Relaxed structures from a DFT study of these cases:
- solid Co(C10H20N3S2)3 (C10H20N3S2 has SMILES CCN(CC)C(=S)N=C([S-])N(CC)CC); molecular crystal, 4 formula units per primitive cell
- gaseous Co(C10H20N3S2)3 (C10H20N3S2 has SMILES CCN(CC)C(=S)N=C([S-])N(CC)CC); 4 formula units per primitive cell

They can include metastable forms, forms that only their symmetry keeps from distorting, and reference structures, such as a clean host or a free molecule. Many lattices were held, and may come from another functional.

The crystal (Co(C10H20N3S2)3), relaxed in rev-vdW-DF2 with the lattice free:
{"group": "P2_1/c", "cell": {"a": 9.513, "b": 42.632, "c": 9.573, "beta": 97.58}, "sites": [["C", "4e", 0.0177, 0.1047, 0.1939], ["C", "4e", 0.0199, 0.5437, 0.9416], ["C", "4e", 0.0307, 0.0771, 0.5923], ["C", "4e", 0.0626, 0.6459, 0.7868], ["C", "4e", 0.0843, 0.6122, 0.0922], ["C", "4e", 0.0899, 0.7299, 0.9599], ["C", "4e", 0.111, 0.5301, 0.589], ["C", "4e", 0.1445, 0.6172, 0.8491], ["C", "4e", 0.1629, 0.1928, 0.313], ["C", "4e", 0.1728, 0.7474, 0.5632], ["C", "4e", 0.1967, 0.1022, 0.0244], ["C", "4e", 0.2004, 0.2121, 0.8664], ["C", "4e", 0.2046, 0.1771, 0.1812], ["C", "4e", 0.2323, 0.2217, 0.0211], ["C", "4e", 0.2402, 0.0481, 0.2955], ["C", "4e", 0.2443, 0.5294, 0.2901], ["C", "4e", 0.2503, 0.0732, 0.9541], ["C", "4e", 0.2554, 0.5213, 0.5473], ["C", "4e", 0.2554, 0.0833, 0.2703], ["C", "4e", 0.315, 0.142, 0.6479], ["C", "4e", 0.3452, 0.5704, 0.459], ["C", "4e", 0.3515, 0.7142, 0.4636], ["C", "4e", 0.3556, 0.5079, 0.2392], ["C", "4e", 0.4112, 0.5591, 0.9269], ["C", "4e", 0.42, 0.7338, 0.0608], ["C", "4e", 0.4244, 0.6049, 0.6502], ["C", "4e", 0.4426, 0.1913, 0.1174], ["C", "4e", 0.4508, 0.7162, 0.9292], ["C", "4e", 0.4643, 0.1308, 0.6303], ["C", "4e", 0.4716, 0.0726, 0.6496], ["Co", "4e", 0.294, 0.6414, 0.3574], ["H", "4e", 0.0166, 0.2258, 0.5106], ["H", "4e", 0.0285, 0.5291, 0.4967], ["H", "4e", 0.0409, 0.5403, 0.0562], ["H", "4e", 0.0419, 0.1391, 0.7687], ["H", "4e", 0.0458, 0.6626, 0.8706], ["H", "4e", 0.057, 0.0802, 0.707], ["H", "4e", 0.0629, 0.0268, 0.6013], ["H", "4e", 0.0788, 0.7392, 0.8517], ["H", "4e", 0.0808, 0.514, 0.6701], ["H", "4e", 0.0904, 0.1774, 0.3624], ["H", "4e", 0.1061, 0.215, 0.2869], ["H", "4e", 0.1084, 0.1131, 0.9555], ["H", "4e", 0.1085, 0.1723, 0.106], ["H", "4e", 0.1146, 0.5543, 0.6301], ["H", "4e", 0.1167, 0.7249, 0.5665], ["H", "4e", 0.1173, 0.5382, 0.8962], ["H", "4e", 0.1221, 0.6576, 0.7104], ["H", "4e", 0.1275, 0.0814, 0.5434], ["H", "4e", 0.1304, 0.1914, 0.8543], ["H", "4e", 0.1334, 0.2275, 0.0636], ["H", "4e", 0.134, 0.0427, 0.3224], ["H", "4e", 0.1434, 0.7069, 0.9619], ["H", "4e", 0.1437, 0.5165, 0.2927], ["H", "4e", 0.1465, 0.2313, 0.8036], ["H", "4e", 0.1574, 0.6, 0.7658], ["H", "4e", 0.167, 0.0552, 0.9344], ["H", "4e", 0.1855, 0.7422, 0.1699], ["H", "4e", 0.2228, 0.5497, 0.2195], ["H", "4e", 0.2351, 0.1239, 0.6127], ["H", "4e", 0.2485, 0.0964, 0.3682], ["H", "4e", 0.2509, 0.6242, 0.8982], ["H", "4e", 0.2559, 0.0032, 0.0104], ["H", "4e", 0.2571, 0.0346, 0.2012], ["H", "4e", 0.2575, 0.1546, 0.2089], ["H", "4e", 0.2575, 0.1978, 0.3894], ["H", "4e", 0.2833, 0.0802, 0.8526], ["H", "4e", 0.2837, 0.1197, 0.0414], ["H", "4e", 0.2873, 0.1632, 0.5847], ["H", "4e", 0.2995, 0.2065, 0.824], ["H", "4e", 0.3012, 0.2425, 0.0327], ["H", "4e", 0.3084, 0.1476, 0.7591], ["H", "4e", 0.3148, 0.5558, 0.8514], ["H", "4e", 0.3163, 0.0021, 0.635], ["H", "4e", 0.3196, 0.0402, 0.383], ["H", "4e", 0.3391, 0.5239, 0.6374], ["H", "4e", 0.344, 0.063, 0.018], ["H", "4e", 0.3542, 0.7053, 0.8736], ["H", "4e", 0.3595, 0.0884, 0.2369], ["H", "4e", 0.3734, 0.0759, 0.5758], ["H", "4e", 0.3764, 0.7175, 0.1333], ["H", "4e", 0.3819, 0.0117, 0.8134], ["H", "4e", 0.3862, 0.5744, 0.013], ["H", "4e", 0.4436, 0.536, 0.9727], ["H", "4e", 0.4476, 0.0563, 0.7321], ["H", "4e", 0.4535, 0.5211, 0.2304], ["H", "4e", 0.4581, 0.6496, 0.8395], ["H", "4e", 0.4717, 0.125, 0.5191], ["H", "4e", 0.4722, 0.1973, 0.5397], ["H", "4e", 0.4815, 0.2439, 0.3835], ["H", "4e", 0.4954, 0.7319, 0.8549], ["N", "4e", 0.0028, 0.5975, 0.1742], ["N", "4e", 0.0738, 0.6013, 0.9568], ["N", "4e", 0.1475, 0.0956, 0.1601], ["N", "4e", 0.2896, 0.5412, 0.4318], ["N", "4e", 0.3002, 0.1963, 0.1094], ["N", "4e", 0.3154, 0.7408, 0.5293], ["N", "4e", 0.3751, 0.5775, 0.5948], ["N", "4e", 0.4905, 0.7108, 0.4605], ["N", "4e", 0.4926, 0.6031, 0.7849], ["S", "4e", 0.0986, 0.6229, 0.4361], ["S", "4e", 0.1918, 0.6449, 0.1328], ["S", "4e", 0.2126, 0.69, 0.392], ["S", "4e", 0.3771, 0.5932, 0.3154], ["S", "4e", 0.4065, 0.6419, 0.5769], ["S", "4e", 0.4845, 0.6616, 0.2706]]}

A free molecule (30 C, 1 Co, 60 H, 9 N and 6 S atoms), relaxed in rev-vdW-DF2:
106
pbc="F F F"
H -1.284 -4.491 1.012
H -1.832 -5.57 -0.3
H -3.003 -4.966 0.9
H -4.39 -0.364 -0.903
H -5.937 -1.244 -0.701
H -4.676 -1.886 -1.789
H -4.957 2.849 1.625
H -6.049 1.474 1.928
H -4.759 1.337 0.697
H -2.34 2.166 5.153
H -1.255 3.557 4.891
H -0.732 1.919 4.412
H 4.337 -1.798 3.353
H 3.78 -2.489 4.902
H 4.852 -1.065 4.899
H 1.779 3.014 4.358
H 2.715 3.308 5.857
H 1.646 1.887 5.736
H 5.521 2.825 1.947
H 6.116 4.37 2.616
H 6.146 4.089 0.856
H 5.311 4.715 -1.267
H 4.391 3.312 -1.885
H 4.132 4.931 -2.584
H 4.672 -3.837 -3.141
H 3.955 -2.224 -3.397
H 3.614 -3.55 -4.545
H 0.19 -5.595 -2.95
H -1.143 -4.411 -2.971
H -0.82 -5.42 -4.408
H -2.561 -2.781 -3.978
H -2.973 -2.652 -5.713
H -4.008 -1.87 -4.49
H -4.797 1.899 -3.733
H -4.772 0.177 -3.287
H -4.39 0.681 -4.954
H -1.452 -3.215 -1.127
H -3.157 -3.71 -1.311
H -4.415 -1.592 1.274
H -4.684 -3.133 0.418
H -4.301 1.604 3.733
H -4.116 0.111 2.788
H -3.043 3.504 3.12
H -1.431 3.258 2.405
H 1.972 -1.136 3.774
H 2.422 -0.444 5.357
H 4.17 2.376 4.023
H 4.085 1.252 5.402
H 3.631 4.356 2.632
H 4.214 5.579 1.476
H 3.184 5.721 -0.381
H 2.244 4.381 -1.083
H 2.417 -4.8 -2.678
H 2.737 -3.431 -1.581
H 1.339 -4.246 -4.789
H 0.02 -3.052 -4.697
H -1.089 -1.124 -5.163
H -2.515 -0.171 -5.612
H -2.34 1.923 -4.073
H -2.765 1.435 -2.428
N -2.489 -0.255 1.115
N 2.922 2.167 2.018
N -0.355 -1.538 -2.961
S -0.231 -1.743 0.535
S -0.199 1.248 1.57
S 2.525 -0.485 1.365
S 2.05 1.949 -0.604
S 2.004 -0.989 -1.611
S -0.638 0.817 -1.525
C -1.917 -1.351 0.613
C -1.858 0.774 1.688
C 2.821 0.89 2.381
C 2.805 2.659 0.78
C 0.875 -1.885 -2.572
C -0.971 -0.373 -2.73
N -2.793 -2.303 0.169
N -2.658 1.574 2.463
N 3.044 0.647 3.707
N 3.35 3.907 0.61
N 1.317 -3.085 -3.065
N -2.016 -0.107 -3.591
C -2.108 -4.699 0.316
C -4.85 -1.36 -0.837
C -5.012 1.75 1.683
C -1.594 2.599 4.467
C 4.014 -1.551 4.375
C 2.339 2.531 5.172
C 5.571 3.91 1.776
C 4.334 4.384 -1.65
C 3.772 -3.304 -3.483
C -0.351 -4.869 -3.577
C -2.968 -2.114 -4.75
C -4.272 0.945 -3.893
C -2.364 -3.485 -0.575
C -4.236 -2.128 0.333
C -4.048 1.206 2.737
C -2.184 2.812 3.073
C 2.783 -0.647 4.333
C 3.499 1.721 4.594
C 4.162 4.498 1.679
C 3.216 4.649 -0.64
C 2.568 -3.707 -2.632
C 0.588 -3.792 -4.119
C -2.108 -0.855 -4.851
C -2.812 1.114 -3.479
Co 0.863 0.131 -0.038

A free molecule (30 C, 1 Co, 60 H, 9 N and 6 S atoms), relaxed in rev-vdW-DF2:
106
pbc="F F F"
H -1.328 -4.509 1.03
H -1.92 -5.607 -0.247
H -3.063 -4.93 0.941
H -4.379 -0.364 -0.975
H -5.929 -1.208 -0.679
H -4.726 -1.912 -1.792
H -4.732 2.988 1.389
H -5.894 1.672 1.697
H -4.58 1.445 0.505
H -2.231 2.279 4.998
H -1.075 3.61 4.727
H -0.622 1.938 4.299
H 1.896 2.911 4.163
H 2.819 3.323 5.64
H 1.677 1.956 5.655
H 0.88 -0.218 5.29
H 1.076 -1.974 5.049
H 0.712 -0.922 3.654
H 5.872 2.603 1.977
H 6.435 4.191 2.576
H 6.461 3.833 0.829
H 2.596 5.792 -1.838
H 1.605 4.722 -0.807
H 2.58 6.028 -0.07
H 3.751 -3.74 -4.561
H 4.798 -4.051 -3.154
H 4.098 -2.428 -3.398
H 0.264 -5.752 -2.965
H -1.028 -4.523 -2.978
H -0.754 -5.55 -4.414
H -2.628 -2.939 -3.726
H -3.244 -2.868 -5.403
H -4.05 -1.932 -4.12
H -2.265 1.926 -5.228
H -1.348 2.443 -3.784
H -3.055 2.927 -3.984
H -1.469 -3.292 -1.147
H -3.19 -3.738 -1.305
H -4.351 -1.52 1.248
H -4.672 -3.081 0.451
H -4.186 1.772 3.544
H -4.047 0.247 2.643
H -2.829 3.593 2.919
H -1.215 3.261 2.246
H 4.294 2.152 4.029
H 4.044 1.119 5.458
H 3.323 -0.853 5.301
H 3.133 -1.628 3.717
H 3.916 4.062 2.569
H 4.489 5.307 1.433
H 3.707 3.558 -1.552
H 4.69 4.836 -0.816
H 2.531 -4.996 -2.712
H 2.856 -3.639 -1.602
H 1.454 -4.45 -4.804
H 0.166 -3.222 -4.736
H -1.174 -1.471 -5.151
H -2.575 -0.45 -5.54
H -2.832 1.063 -2.312
H -3.781 0.545 -3.728
N -2.398 -0.239 1.022
N 3.126 1.942 1.984
N -0.21 -1.71 -2.995
S -0.194 -1.829 0.497
S -0.056 1.183 1.482
S 2.596 -0.693 1.383
S 2.233 1.766 -0.637
S 2.135 -1.201 -1.6
S -0.449 0.687 -1.604
C -1.865 -1.367 0.553
C -1.735 0.78 1.58
C 2.938 0.686 2.381
C 3.069 2.412 0.733
C 1.014 -2.068 -2.594
C -0.813 -0.538 -2.767
N -2.773 -2.297 0.126
N -2.516 1.632 2.318
N 3.106 0.47 3.721
N 3.731 3.595 0.541
N 1.452 -3.267 -3.094
N -1.885 -0.282 -3.588
C -2.163 -4.71 0.344
C -4.851 -1.35 -0.853
C -4.838 1.895 1.473
C -1.451 2.659 4.319
C 2.413 2.493 5.039
C 1.265 -0.986 4.602
C 5.896 3.681 1.762
C 2.557 5.27 -0.869
C 3.905 -3.506 -3.496
C -0.258 -5.011 -3.591
C -3.073 -2.282 -4.486
C -2.332 2.112 -4.144
C -2.386 -3.515 -0.581
C -4.209 -2.088 0.32
C -3.927 1.335 2.565
C -2.001 2.864 2.907
C 3.546 1.57 4.586
C 2.765 -0.81 4.352
C 4.473 4.223 1.636
C 3.73 4.299 -0.74
C 2.692 -3.905 -2.656
C 0.712 -3.968 -4.145
C -2.138 -1.107 -4.77
C -2.777 0.857 -3.392
Co 0.996 -0.016 -0.074
